Relaxed point defects in AgLi3Y4Se2S6 (R-3m)

Each is one defect in a periodic cell, named by the atoms that it adds and removes. Nearby atoms may have rearranged, and its site needn't be the most stable one. Unless it was free, the lattice is the bulk crystal's, which may come from another functional.

Ag in place of one S atom (Ag5Li12S23Se8Y16, charge +1), loosely relaxed in r2SCAN:
64
Lattice="0 9.1657 6.2842 7.9378 -4.5829 6.2842 7.9378 4.5829 -6.2842" pbc="T T T"
S 5.974 3.419 -4.667
S 9.918 3.454 -4.638
S 7.984 6.895 -4.625
Se 7.948 4.597 -1.466
Ag 9.938 8.016 -1.047
Li 5.955 3.359 -0.068
Li 1.995 3.421 -0.005
Li 9.909 3.418 0.012
Li 7.436 6.794 0.01
Ag 7.98 -0.039 0.056
Se 11.927 2.286 1.441
Se 7.973 9.15 1.392
Se 3.969 2.295 1.479
S 5.957 -1.156 1.61
S 9.953 -1.158 1.608
S 7.953 2.299 1.612
S 5.94 5.73 1.646
S 9.953 5.731 1.587
S 13.943 5.705 1.64
S 11.926 9.146 1.59
S 3.996 9.161 1.617
S 1.993 5.684 1.66
Y 2.002 1.106 3.122
Y 5.983 1.135 3.117
Y 9.937 1.133 3.122
Y 13.903 1.13 3.112
Y 4.017 4.592 3.123
Y 7.966 4.592 3.114
Y 11.903 4.572 3.13
Y 15.863 4.593 3.141
Y 5.977 8.031 3.148
Y 9.94 8.015 3.109
Y 7.942 11.436 3.149
Y 3.979 11.453 3.127
S 3.978 -0.021 4.623
S 11.926 -0.008 4.641
S 5.972 3.443 4.628
S 9.916 3.441 4.633
S 13.901 3.431 4.634
S 7.959 6.872 4.627
S 9.935 10.301 4.63
S 5.95 10.316 4.658
Se 7.952 -0.005 4.81
Se 3.964 6.863 4.817
Se 11.92 6.87 4.799
Li 5.978 -1.197 6.24
Li 4.048 9.2 6.224
Ag 7.833 -4.4 6.259
Ag 4.236 2.101 6.257
Li 7.992 2.293 6.253
Ag 11.672 2.268 6.254
Li 5.947 5.73 6.299
Li 13.871 5.736 6.296
Li 9.932 5.769 6.278
Li 1.804 6.212 6.295
Li 11.874 9.144 6.278
Se 7.957 4.576 7.725
Y 9.944 3.442 9.398
Y 5.966 3.454 9.415
Y 3.977 6.846 9.396
Y 7.96 6.873 9.405
S 7.95 2.29 10.919
S 5.951 5.74 10.918
S 9.939 5.72 10.928

Ag in place of one S atom (Ag5Li12S23Se8Y16, charge +3), loosely relaxed in r2SCAN:
64
Lattice="0 9.1657 6.2842 7.9378 -4.5829 6.2842 7.9378 4.5829 -6.2842" pbc="T T T"
S 5.986 3.43 -4.668
S 9.921 1.198 -1.634
Se 7.995 4.643 -1.501
Li 6.002 3.358 -0.102
Li 7.344 6.824 -0.061
Li 9.894 3.369 -0.018
Li 11.933 -0.023 0.064
Ag 7.96 -0.02 0.169
Ag 10.111 7.921 0.233
Se 11.926 2.311 1.445
Se 8 9.131 1.379
Se 3.936 2.311 1.452
S 9.948 -1.157 1.599
S 7.952 2.326 1.575
S 6.017 5.765 1.568
S 9.953 5.758 1.622
S 13.856 5.755 1.628
S 3.995 9.147 1.617
S 11.902 9.129 1.626
S 9.929 12.534 1.571
S 0.072 2.344 1.678
S 1.973 5.646 1.676
Y 1.983 0.95 2.93
Y 4.141 4.686 2.923
Y 5.975 1.137 3.033
Y 9.938 1.135 3.103
Y 13.892 1.146 3.107
Y 7.986 4.587 3.103
Y 7.917 11.443 3.149
Y 11.881 4.567 3.172
Y 5.955 8.048 3.15
Y 13.89 8.059 3.176
Y 9.917 8.029 3.344
S 3.925 -0.01 4.564
S 11.924 -0.001 4.636
S 9.897 3.439 4.639
S 5.932 3.484 4.567
S 13.934 3.464 4.62
S 7.896 6.848 4.645
S 5.952 10.314 4.637
Se 7.911 0.018 4.779
Se 3.943 6.792 4.784
Se 11.939 6.855 4.86
Ag 4.503 1.981 6
Li 5.904 -1.242 6.142
Li 7.996 2.383 6.146
Li 9.927 -1.155 6.202
Li 1.726 6.279 6.222
Li 4.056 9.162 6.183
Ag 7.871 -4.385 6.277
Ag 11.693 2.241 6.254
Li 9.958 5.713 6.348
Li 13.881 5.725 6.284
Li 5.994 5.781 6.267
Se 7.931 4.559 7.73
S 5.93 7.994 7.86
Y 7.778 0.09 9.278
Y 9.929 3.443 9.39
Y 3.994 6.827 9.392
Y 7.956 6.869 9.387
Y 11.903 6.877 9.398
S 7.937 2.243 10.898
S 9.932 5.715 10.922
S 5.945 5.755 10.927

Ag in place of one S atom (Ag5Li12S23Se8Y16, charge -1), loosely relaxed in r2SCAN:
64
Lattice="0 9.1657 6.2842 7.9378 -4.5829 6.2842 7.9378 4.5829 -6.2842" pbc="T T T"
S 5.988 3.414 -4.637
S 9.919 3.497 -4.584
S 8.04 6.858 -4.552
Y 7.958 2.282 -3.112
Y 5.996 5.71 -3.134
Y 10.032 5.753 -2.97
S 11.987 4.333 -1.56
S 4.008 4.558 -1.62
Se 7.946 4.572 -1.394
Ag 9.629 8.196 -1.064
Li 13.82 3.342 -0.113
Li 4.083 0.046 0.002
Li 5.97 3.323 0.001
Li 9.977 3.351 -0.012
Li 7.338 6.819 0.019
Li 5.965 10.309 -0.016
Li 2.016 3.423 0.104
Se 7.969 9.151 1.419
Se 11.935 2.244 1.48
Se 4.004 2.275 1.505
S 9.954 -1.161 1.649
S 9.96 5.722 1.602
S 13.865 5.747 1.61
S 11.933 9.144 1.603
S 4.006 9.152 1.647
S 6.007 -1.122 1.658
S 7.947 2.236 1.657
S 2.054 5.653 1.732
S 5.9 5.704 1.697
Y 7.977 4.586 3.045
Y 11.901 4.601 3.108
Y 9.967 7.994 3.086
Y 3.987 11.45 3.142
Y 7.97 -2.292 3.169
Y 9.942 1.123 3.169
Y 2.023 7.996 3.15
Y 5.973 8.008 3.167
Y 5.944 1.153 3.251
Y 4.002 4.482 3.317
S 9.936 3.44 4.64
S 13.852 3.427 4.633
S 7.975 6.862 4.632
S 9.952 10.287 4.636
S 6.21 3.496 4.727
S 2.028 10.292 4.665
S 5.951 10.314 4.673
Se 11.916 6.871 4.837
Se 7.983 -0.023 4.894
Se 3.984 6.879 4.892
Ag 3.988 2.278 5.491
Li 7.975 2.404 6.175
Li 9.894 5.752 6.241
Ag 7.993 9.112 6.187
Li 11.874 9.181 6.242
Ag 7.862 -4.304 6.286
Ag 11.613 2.222 6.271
Li 6.044 5.71 6.275
Li 1.73 6.282 6.3
Se 7.995 4.588 7.764
Y 3.99 6.84 9.336
Y 7.861 0.048 9.358
Y 5.936 3.436 9.391
S 7.925 2.336 10.915
S 5.962 5.717 10.925

Ag in place of one S atom (Ag5Li12S23Se8Y16, charge +2, atomic moments summing to 0.5 μB), loosely relaxed in r2SCAN:
64
Lattice="0 9.1657 6.2842 7.9378 -4.5829 6.2842 7.9378 4.5829 -6.2842" pbc="T T T"
S 5.971 3.43 -4.671
S 9.917 3.446 -4.652
S 8.019 6.921 -4.568
Y 9.935 5.607 -3.186
Se 7.947 4.605 -1.461
Ag 10.035 7.963 -0.276
Li 5.95 3.359 -0.071
Li 9.9 3.336 -0.036
Li 7.341 6.798 -0.018
Ag 7.968 -0.02 0.13
Se 11.929 2.295 1.439
Se 7.982 9.143 1.363
Se 3.936 2.312 1.514
S 9.949 -1.159 1.592
S 7.957 2.311 1.583
S 5.944 5.735 1.63
S 9.955 5.791 1.55
S 11.874 9.112 1.555
S 3.986 9.158 1.615
S 1.987 5.641 1.714
S 13.935 5.707 1.654
Y 5.985 1.128 3.06
Y 9.94 1.128 3.108
Y 13.899 1.137 3.115
Y 4.082 4.636 3.095
Y 7.989 4.604 3.067
Y 11.888 4.588 3.121
Y 15.793 4.633 3.136
Y 5.96 8.042 3.141
Y 7.922 11.443 3.141
Y 9.922 8.023 3.198
S 3.98 -0.056 4.6
S 11.922 -0.004 4.64
S 9.909 3.447 4.609
S 13.886 3.444 4.639
S 6.004 3.458 4.601
S 7.922 6.856 4.613
S 5.94 10.32 4.636
S 9.93 10.337 4.615
Se 7.932 0.005 4.795
Se 3.954 6.856 4.824
Se 11.925 6.864 4.811
Ag 4.492 1.99 6.055
Li 5.925 -1.244 6.158
Li 8.007 2.366 6.163
Li 6.025 5.792 6.25
Li 4.028 9.207 6.217
Ag 7.869 -4.347 6.298
Li 9.936 -1.162 6.251
Ag 11.655 2.222 6.267
Li 9.96 5.728 6.3
Li 13.857 5.736 6.281
Li 1.749 6.295 6.264
Li 11.921 9.134 6.302
Se 7.948 4.566 7.724
S 5.948 7.997 7.866
Y 9.936 3.438 9.398
Y 5.941 3.456 9.408
Y 3.982 6.82 9.355
Y 7.963 6.871 9.393
Y 11.9 6.88 9.401
S 7.931 2.296 10.921
S 5.944 5.738 10.898
S 9.932 5.718 10.927

Ag in place of one Se atom (Ag5Li12S24Se7Y16, charge +1), loosely relaxed in r2SCAN:
64
Lattice="0 9.1657 6.2842 7.9378 -4.5829 6.2842 7.9378 4.5829 -6.2842" pbc="T T T"
S 5.992 3.459 -4.601
S 9.888 3.457 -4.598
S 7.94 6.834 -4.6
Y 7.94 2.303 -3.092
Y 5.971 5.72 -3.08
Y 9.912 5.719 -3.091
Ag 7.955 4.582 -0.865
Li 5.675 3.195 -0.053
Li 7.961 7.258 -0.072
Li 10.234 3.229 -0.047
Se 11.979 2.25 1.499
Se 3.905 2.261 1.503
S 7.939 2.326 1.537
S 9.896 5.713 1.54
Se 7.934 9.242 1.498
S 5.938 -1.144 1.614
S 9.945 -1.147 1.609
S 1.974 5.717 1.612
S 5.973 5.722 1.565
S 13.906 5.714 1.606
S 3.973 9.183 1.613
S 11.903 9.185 1.616
Y 5.963 1.145 3.124
Y 9.913 1.141 3.122
Y 3.972 4.591 3.119
Y 7.938 4.581 3.098
Y 11.91 4.592 3.118
Y 5.954 8.02 3.118
Y 9.922 8.019 3.118
S 5.957 3.44 4.614
S 9.92 3.442 4.608
S 7.939 6.866 4.612
S 3.971 -0.011 4.661
S 11.907 -0.012 4.662
S 1.967 3.448 4.664
S 13.903 3.445 4.663
S 5.936 10.321 4.668
S 9.935 10.317 4.661
Se 7.936 0.005 4.808
Se 3.966 6.88 4.808
Se 11.902 6.876 4.801
Li 5.977 -1.171 6.274
Li 9.91 -1.159 6.271
Li 7.931 2.303 6.259
Li 5.959 5.72 6.255
Li 9.919 5.723 6.258
Li 1.966 5.758 6.252
Li 13.897 5.763 6.277
Ag 7.928 9.039 6.338
Li 3.955 9.172 6.253
Li 11.946 9.159 6.273
Ag 11.83 2.329 6.354
Ag 4.031 2.358 6.374
Se 7.94 4.587 7.73
Y 7.937 -0.005 9.401
Y 5.955 3.43 9.407
Y 9.922 3.436 9.407
Y 3.961 6.884 9.403
Y 7.943 6.885 9.408
Y 11.915 6.881 9.403
S 7.939 2.281 10.923
S 5.944 5.734 10.916
S 9.932 5.733 10.922
Ag 7.935 4.588 12.37

Ag in place of one Se atom (Ag5Li12S24Se7Y16, charge +3), loosely relaxed in r2SCAN:
64
Lattice="0 9.1657 6.2842 7.9378 -4.5829 6.2842 7.9378 4.5829 -6.2842" pbc="T T T"
S 6.012 3.476 -4.625
S 9.844 3.483 -4.63
S 7.936 6.809 -4.63
Li 5.523 3.191 -0.23
Li 10.366 3.179 -0.244
Li 7.931 7.372 -0.227
Ag 3.946 6.889 0.13
Ag 7.949 4.578 0.416
Se 3.978 2.3 1.427
Se 11.897 2.298 1.426
Se 7.936 9.158 1.424
S 5.927 -1.126 1.6
S 9.945 -1.128 1.599
S 7.931 2.344 1.594
S 1.979 5.715 1.596
S 6.002 5.701 1.578
S 9.879 5.711 1.596
S 13.889 5.704 1.6
S 3.981 9.179 1.601
S 11.878 9.18 1.604
Y 2.095 1.21 2.992
Y 13.785 1.215 3.001
Y 7.942 11.322 2.986
Y 5.957 1.132 3.146
Y 9.903 1.138 3.14
Y 3.956 4.608 3.124
Y 11.907 4.599 3.139
Y 5.937 8.019 3.125
Y 9.923 8.026 3.145
Y 7.948 4.583 3.428
S 3.894 0.015 4.624
S 11.97 0.008 4.615
S 1.954 3.384 4.617
S 13.918 3.383 4.619
S 5.983 10.367 4.613
S 9.878 10.371 4.622
S 5.886 3.415 4.65
S 9.983 3.404 4.668
S 7.926 6.944 4.657
Se 7.934 0.005 4.798
Se 3.969 6.877 4.793
Se 11.902 6.878 4.794
Li 5.975 -1.177 6.212
Li 9.917 -1.161 6.198
Li 1.998 5.681 6.194
Li 13.904 5.746 6.199
Li 4.007 9.179 6.198
Li 11.95 9.163 6.215
Li 7.991 2.195 6.387
Ag 4.051 2.335 6.407
Li 10.038 5.725 6.384
Li 5.868 5.764 6.363
Ag 7.941 9.068 6.403
Se 7.936 4.587 7.71
Y 7.936 0.001 9.367
Y 5.963 3.44 9.394
Y 9.907 3.445 9.407
Y 3.948 6.893 9.36
Y 7.94 6.875 9.394
Y 11.9 6.878 9.365
S 7.933 2.259 10.91
S 9.947 5.75 10.91
S 5.915 5.752 10.897
Ag 7.936 4.581 12.284

Ag in place of one Se atom (Ag5Li12S24Se7Y16, charge -1), loosely relaxed in r2SCAN:
64
Lattice="0 9.1657 6.2842 7.9378 -4.5829 6.2842 7.9378 4.5829 -6.2842" pbc="T T T"
S 9.95 3.423 -4.685
S 5.996 3.453 -4.61
S 7.948 6.834 -4.606
Y 7.981 2.338 -3.079
Y 5.955 5.732 -3.096
Y 9.902 5.669 -3.071
Ag 7.928 4.605 -1.031
Li 10.203 3.24 -0.13
Li 5.616 3.348 -0.086
Li 7.784 7.235 -0.111
Ag 11.871 6.897 0.053
Se 3.923 2.254 1.503
Se 11.963 2.262 1.465
Se 7.95 9.223 1.503
S 5.956 -1.16 1.62
S 9.939 -1.149 1.612
S 7.947 2.319 1.567
S 1.989 5.715 1.626
S 5.972 5.723 1.584
S 9.9 5.705 1.567
S 13.904 5.721 1.604
S 3.984 9.172 1.628
S 11.925 9.177 1.621
Y 3.97 -2.287 3.144
Y 5.97 1.141 3.103
Y 9.935 1.157 3.124
Y 3.973 4.584 3.138
Y 7.935 4.583 3.105
Y 11.904 4.572 3.119
Y 1.991 8.017 3.131
Y 5.953 8.016 3.14
Y 9.941 8.006 3.101
Y 3.986 11.464 3.126
S 5.967 3.43 4.629
S 9.911 3.446 4.635
S 7.953 6.865 4.629
S 4.023 -0.023 4.667
S 11.877 -0.029 4.662
S 1.958 3.438 4.661
S 13.895 3.49 4.658
S 5.948 10.339 4.667
S 9.971 10.276 4.664
Se 7.951 -0.002 4.823
Se 3.972 6.875 4.824
Se 11.917 6.87 4.823
Li 9.92 -1.163 6.268
Li 5.969 -1.145 6.265
Li 7.902 2.285 6.265
Ag 11.861 2.308 6.294
Li 5.967 5.716 6.256
Li 1.981 5.814 6.308
Li 9.916 5.754 6.261
Li 13.906 5.754 6.271
Li 3.913 9.13 6.31
Ag 7.924 9.136 6.298
Ag 0.025 9.163 6.252
Li 11.927 9.153 6.269
Se 7.949 4.58 7.724
Y 7.94 -0.009 9.412
Y 5.964 3.427 9.414
Y 7.951 6.872 9.414
S 7.945 2.283 10.924
S 5.961 5.725 10.921
S 9.938 5.732 10.921

Ag in place of one Se atom (Ag5Li12S24Se7Y16, charge +2, atomic moments summing to 0.4 μB), loosely relaxed in r2SCAN:
64
Lattice="0 9.1657 6.2842 7.9378 -4.5829 6.2842 7.9378 4.5829 -6.2842" pbc="T T T"
S 6.014 3.478 -4.575
S 9.849 3.481 -4.572
S 7.935 6.805 -4.574
Li 5.53 3.186 -0.169
Li 10.362 3.183 -0.178
Li 7.942 7.369 -0.168
Ag 7.95 4.577 -0.072
Ag 3.942 6.886 0.106
Se 3.907 2.263 1.479
Se 11.969 2.257 1.478
S 7.934 2.359 1.537
S 6.007 5.699 1.53
S 9.865 5.701 1.537
Se 7.933 9.235 1.479
S 5.938 -1.135 1.597
S 9.935 -1.139 1.594
S 1.975 5.727 1.597
S 13.894 5.718 1.594
S 3.968 9.176 1.596
S 11.892 9.175 1.597
Y 5.958 1.146 3.118
Y 9.912 1.141 3.109
Y 3.97 4.599 3.104
Y 11.907 4.596 3.109
Y 5.942 8.013 3.107
Y 9.926 8.018 3.12
Y 2.026 1.173 3.158
Y 13.842 1.176 3.16
Y 7.938 4.586 3.225
Y 7.936 11.409 3.157
S 5.928 3.431 4.618
S 9.942 3.428 4.622
S 7.932 6.901 4.62
S 3.962 -0.012 4.652
S 11.907 -0.012 4.653
S 1.966 3.45 4.651
S 13.903 3.444 4.655
S 5.935 10.323 4.651
S 9.93 10.325 4.653
Se 7.935 0.01 4.787
Se 3.969 6.875 4.784
Se 11.898 6.874 4.788
Li 5.991 -1.196 6.242
Li 9.893 -1.188 6.231
Li 1.982 5.719 6.221
Li 13.914 5.775 6.231
Li 3.968 9.173 6.224
Li 11.972 9.161 6.242
Li 7.988 2.251 6.313
Li 5.92 5.74 6.291
Li 9.984 5.701 6.309
Ag 4.052 2.336 6.365
Ag 7.941 9.073 6.363
Se 7.937 4.585 7.708
Y 7.931 0.007 9.371
Y 5.957 3.439 9.395
Y 9.909 3.446 9.407
Y 3.963 6.878 9.365
Y 7.94 6.873 9.394
Y 11.898 6.878 9.37
S 7.934 2.276 10.919
S 5.933 5.742 10.908
S 9.934 5.742 10.919
Ag 7.936 4.584 12.357

Ag in place of one Y atom (Ag5Li12S24Se8Y15, charge -2), relaxed in r2SCAN:
64
Lattice="0 9.1657 6.2842 7.9378 -4.5829 6.2842 7.9378 4.5829 -6.2842" pbc="T T T"
S 7.965 6.872 -4.665
S 9.95 3.437 -4.638
S 5.963 3.471 -4.628
Y 9.925 5.733 -3.13
Se 7.947 4.559 -1.476
S 6.193 7.951 -1.51
Ag 7.95 0.004 0.001
Li 11.893 0.001 0
Li 5.903 3.599 0.025
Li 7.923 6.87 -0.003
Li 9.952 10.175 -0.047
Li 9.975 3.565 0.067
Li 13.815 3.646 0.134
Ag 11.929 6.624 0.322
Se 3.982 2.282 1.449
Se 11.917 2.345 1.491
S 9.743 5.782 1.508
Se 7.951 9.175 1.482
S 5.948 -1.148 1.647
S 7.939 2.293 1.628
S 2.017 5.72 1.642
S 5.947 5.716 1.645
S 3.974 9.175 1.629
S 11.912 9.159 1.622
S 9.926 -1.12 1.662
Y 11.918 -2.261 3.122
Y 3.978 4.583 3.134
Y 7.959 4.579 3.136
Ag 11.631 4.586 3.137
Y 9.964 7.927 3.129
Y 13.87 7.925 3.12
Y 5.966 8.011 3.125
Y 7.944 11.455 3.137
Y 5.97 1.149 3.152
Y 9.96 1.226 3.167
Y 13.878 1.235 3.164
Y 11.916 11.432 3.163
S 2.024 3.444 4.635
S 5.931 3.443 4.631
S 5.942 10.303 4.633
S 9.931 10.28 4.632
S 3.978 -0.007 4.658
S 11.919 0.006 4.663
S 7.932 6.864 4.656
Se 7.944 -0.021 4.805
S 9.694 3.375 4.791
Se 11.915 6.813 4.81
Se 3.976 6.875 4.83
Ag 11.926 2.746 5.864
Li 13.867 5.544 6.16
Li 5.953 5.614 6.238
Li 9.968 5.593 6.212
Li 9.948 -1.02 6.328
Li 7.928 2.254 6.324
Li 3.963 9.163 6.28
Ag 15.862 9.164 6.278
S 6.138 1.187 7.81
Se 7.94 4.591 7.767
Y 7.932 -0.003 9.415
Y 9.923 3.426 9.413
Y 7.943 6.863 9.437
S 7.961 2.282 10.941
S 5.952 5.684 10.911
S 9.953 5.718 10.922

Ag in place of one Y atom (Ag5Li12S24Se8Y15, charge -1, atomic moments summing to 0.7 μB), loosely relaxed in r2SCAN:
64
Lattice="0 9.1657 6.2842 7.9378 -4.5829 6.2842 7.9378 4.5829 -6.2842" pbc="T T T"
S 5.964 3.45 -4.636
S 9.941 3.401 -4.626
S 7.956 6.84 -4.628
Y 9.927 5.7 -3.113
Y 5.952 5.77 -3.08
Se 7.946 4.517 -1.449
S 6.288 7.9 -1.442
Li 6.125 10.281 -0.067
Ag 7.842 0.023 -0.01
Li 11.855 0.063 -0.012
Li 2.054 3.554 0.042
Li 5.852 3.597 0.015
Li 9.929 10.215 -0.021
Li 9.941 3.478 0.073
Li 13.815 3.604 0.079
Li 7.886 6.775 0.099
Se 3.98 2.246 1.465
Se 7.973 9.143 1.511
Se 11.914 2.411 1.571
S 9.818 5.726 1.558
S 3.976 9.13 1.636
S 5.957 -1.192 1.656
S 9.931 -1.139 1.651
S 7.955 2.254 1.653
S 2.002 5.694 1.652
S 5.959 5.694 1.652
S 11.911 9.12 1.655
Ag 11.899 4.788 2.85
Y 0.019 4.552 3.128
Y 3.977 4.56 3.125
Y 7.937 4.552 3.129
Y 9.94 7.922 3.14
Y 13.884 7.924 3.146
Y 1.999 7.978 3.131
Y 5.953 7.982 3.132
Y 5.967 1.115 3.156
Y 9.943 1.186 3.223
Y 7.946 11.423 3.168
Y 11.909 11.416 3.163
S 5.931 3.41 4.646
S 2.018 10.273 4.648
S 5.932 10.279 4.638
S 3.979 -0.045 4.668
S 11.915 -0.035 4.656
S 2.019 3.418 4.653
S 0.014 6.833 4.668
S 7.934 6.836 4.668
S 9.953 10.242 4.675
S 13.856 10.241 4.672
Se 7.931 -0.066 4.836
Se 11.906 6.682 4.789
Se 3.974 6.844 4.839
S 9.587 3.318 4.851
Ag 11.908 3.529 5.38
Ag 7.947 -4.524 6.22
Ag 4.005 2.358 6.299
Li 5.971 5.665 6.277
Li 9.766 5.76 6.253
Li 3.922 9.144 6.275
Li 7.997 2.189 6.387
S 6.076 1.145 7.849
Se 7.92 4.562 7.801
Y 11.916 6.868 9.396
Y 7.94 6.834 9.467

Y in place of one S atom (Ag4Li12S23Se8Y17, charge +1), relaxed in r2SCAN:
64
Lattice="0 9.1657 6.2842 7.9378 -4.5829 6.2842 7.9378 4.5829 -6.2842" pbc="T T T"
S 9.861 3.489 -4.696
Y 7.86 2.356 -3.187
Y 11.822 2.375 -3.155
Y 7.878 9.199 -3.042
S 9.864 1.226 -1.642
Se 7.927 4.663 -1.502
Ag 7.858 0.047 -0.055
Li 9.783 3.353 -0.072
Li 5.886 3.5 -0.114
Y 11.573 7.072 -0.133
Ag 15.846 0.054 0.026
Li 14.05 2.859 0.038
Li 7.542 6.846 0.04
Li 11.846 0.011 0.051
Se 3.912 2.324 1.274
Se 11.89 2.398 1.407
Se 7.889 9.195 1.429
S 7.901 2.379 1.547
S 9.87 -1.113 1.552
S 13.814 -1.086 1.605
S 15.821 2.381 1.639
S 5.883 5.76 1.588
S 9.867 5.816 1.614
S 11.801 9.175 1.61
S 13.766 5.806 1.87
Y 5.89 1.184 2.894
Y 1.964 1.233 3.032
Y 9.913 1.199 3
Y 3.883 4.556 3.029
Y 11.84 -2.256 3.132
Y 13.842 1.189 3.141
Y 7.823 4.611 3.127
Y 5.856 8.062 3.096
Y 11.819 4.606 3.248
Y 9.803 8.094 3.226
Y 13.824 8.09 3.244
S 5.896 -3.367 4.619
S 3.893 0.105 4.58
S 11.833 0.057 4.595
S 5.82 3.452 4.588
S 9.832 3.455 4.618
S 7.84 6.884 4.637
S 5.891 10.351 4.608
Se 8.037 -0.056 4.659
S 13.828 3.458 4.696
S 15.827 6.921 4.693
Se 3.896 6.845 4.779
Se 11.809 6.932 4.871
Ag 6.146 1.011 5.848
Li 9.896 -1.129 6.212
Li 5.957 5.899 6.213
Li 3.878 9.193 6.17
Ag 11.84 2.288 6.32
Li 8.503 2.44 6.314
Li 9.882 5.782 6.337
Li 13.816 5.788 6.319
Li 1.813 6.092 6.326
Se 7.839 4.546 7.687
S 5.856 8.009 7.831
S 9.815 1.151 7.923
S 11.818 4.621 7.885
Y 7.889 6.856 9.285
Y 9.861 3.466 9.424
S 9.835 5.766 10.882

Y in place of one S atom (Ag4Li12S23Se8Y17, charge +3), loosely relaxed in r2SCAN:
64
Lattice="0 9.1657 6.2842 7.9378 -4.5829 6.2842 7.9378 4.5829 -6.2842" pbc="T T T"
S 9.884 3.47 -4.66
Y 7.863 2.346 -3.148
Y 11.82 2.371 -3.124
S 9.872 1.254 -1.601
Se 7.931 4.689 -1.491
Li 5.889 3.48 -0.145
Ag 0.018 0.076 0.048
Li 14.058 2.89 0.038
Li 9.79 3.369 -0.039
Ag 3.914 6.819 0.043
Y 11.525 7.097 -0.031
Ag 7.899 0.028 0.137
Li 11.884 0.007 0.084
Li 7.544 6.87 0.056
Li 9.722 10.664 0.054
Se 3.891 2.337 1.319
Se 11.905 2.409 1.438
S 7.919 2.402 1.541
Se 7.917 9.18 1.476
S 9.9 -1.132 1.554
S 13.841 -1.09 1.612
S 15.814 2.405 1.629
S 5.907 5.748 1.623
S 9.864 5.826 1.661
S 11.798 9.171 1.665
S 13.658 5.865 1.823
Y 5.921 1.165 2.793
Y 1.897 1.202 2.99
Y 9.924 1.184 3
Y 3.877 4.632 2.988
Y 11.862 -2.265 3.121
Y 13.834 1.179 3.147
Y 5.869 8.059 3.136
Y 7.828 4.62 3.158
Y 15.782 4.638 3.196
Y 11.814 4.589 3.301
Y 9.798 8.094 3.326
Y 13.841 8.099 3.302
S 5.89 -3.342 4.622
Se 8.019 -0.047 4.638
S 11.841 0.049 4.61
S 3.908 0.201 4.607
S 5.747 3.393 4.608
S 9.809 3.444 4.622
S 5.887 10.351 4.643
S 13.859 3.471 4.694
S 7.819 6.864 4.682
S 15.832 6.885 4.693
Se 3.873 6.826 4.793
Se 11.828 6.92 4.901
Ag 6.14 1.038 5.799
Li 9.923 -1.15 6.145
Li 3.896 9.199 6.142
Li 5.948 5.878 6.244
Li 8.495 2.423 6.322
Li 9.906 5.745 6.369
Li 13.814 5.771 6.379
Se 7.836 4.528 7.722
S 5.849 7.983 7.822
S 9.794 1.145 7.911
S 11.835 4.601 7.898
Y 7.905 6.855 9.283
Y 9.866 3.471 9.43
S 9.844 5.76 10.896

Y in place of one S atom (Ag4Li12S23Se8Y17, charge +5), loosely relaxed in r2SCAN:
64
Lattice="0 9.1657 6.2842 7.9378 -4.5829 6.2842 7.9378 4.5829 -6.2842" pbc="T T T"
Y 7.837 2.324 -3.137
Y 11.833 2.362 -3.088
S 5.881 1.188 -1.627
S 9.861 1.273 -1.582
Se 7.999 4.744 -1.532
Li 5.955 3.463 -0.165
Li 9.779 3.375 -0.029
Li 7.459 6.925 0.036
Li 9.64 10.702 0.036
Ag 7.895 0.026 0.077
Li 11.89 0.003 0.114
Li 14.088 2.858 0.063
Y 11.668 7.013 0.176
Se 3.863 2.356 1.34
Se 11.918 2.446 1.44
S 7.9 2.422 1.547
S 5.99 5.796 1.544
Se 7.941 9.165 1.462
S 9.885 12.538 1.544
S 13.867 -1.075 1.605
S 15.853 2.414 1.641
S 9.859 5.836 1.698
S 11.782 9.171 1.702
S 13.519 5.943 1.77
Y 1.885 1.002 2.777
Y 5.915 1.167 2.796
Y 4.044 4.743 2.78
Y 15.583 4.755 2.93
Y 9.928 1.18 2.96
Y 13.831 1.18 3.141
Y 5.876 8.092 3.149
Y 7.844 4.615 3.192
Y 11.756 4.574 3.359
Y 9.787 8.097 3.393
Y 13.824 8.154 3.359
Se 8.033 -0.055 4.604
S 11.847 0.059 4.608
S 3.835 0.301 4.589
S 5.63 3.404 4.59
S 13.913 3.527 4.639
S 15.807 6.813 4.639
S 5.904 -3.313 4.651
S 9.79 3.417 4.65
S 7.798 6.863 4.704
Se 3.861 6.742 4.754
Se 11.834 6.917 4.918
Ag 6.216 1.005 5.809
Li 9.927 -1.154 6.106
Ag 11.923 2.368 6.135
Li 3.948 9.151 6.124
Li 5.937 5.882 6.254
Li 8.543 2.418 6.353
Li 9.912 5.745 6.397
Li 13.831 5.758 6.353
Se 7.813 4.5 7.726
S 5.822 7.988 7.829
S 9.896 8.036 7.822
S 9.809 1.107 7.924
S 11.833 4.572 7.892
Y 7.91 6.856 9.244
Y 9.863 3.472 9.429
Y 11.858 6.904 9.382
S 9.841 5.752 10.893
Ag 7.886 4.522 12.426
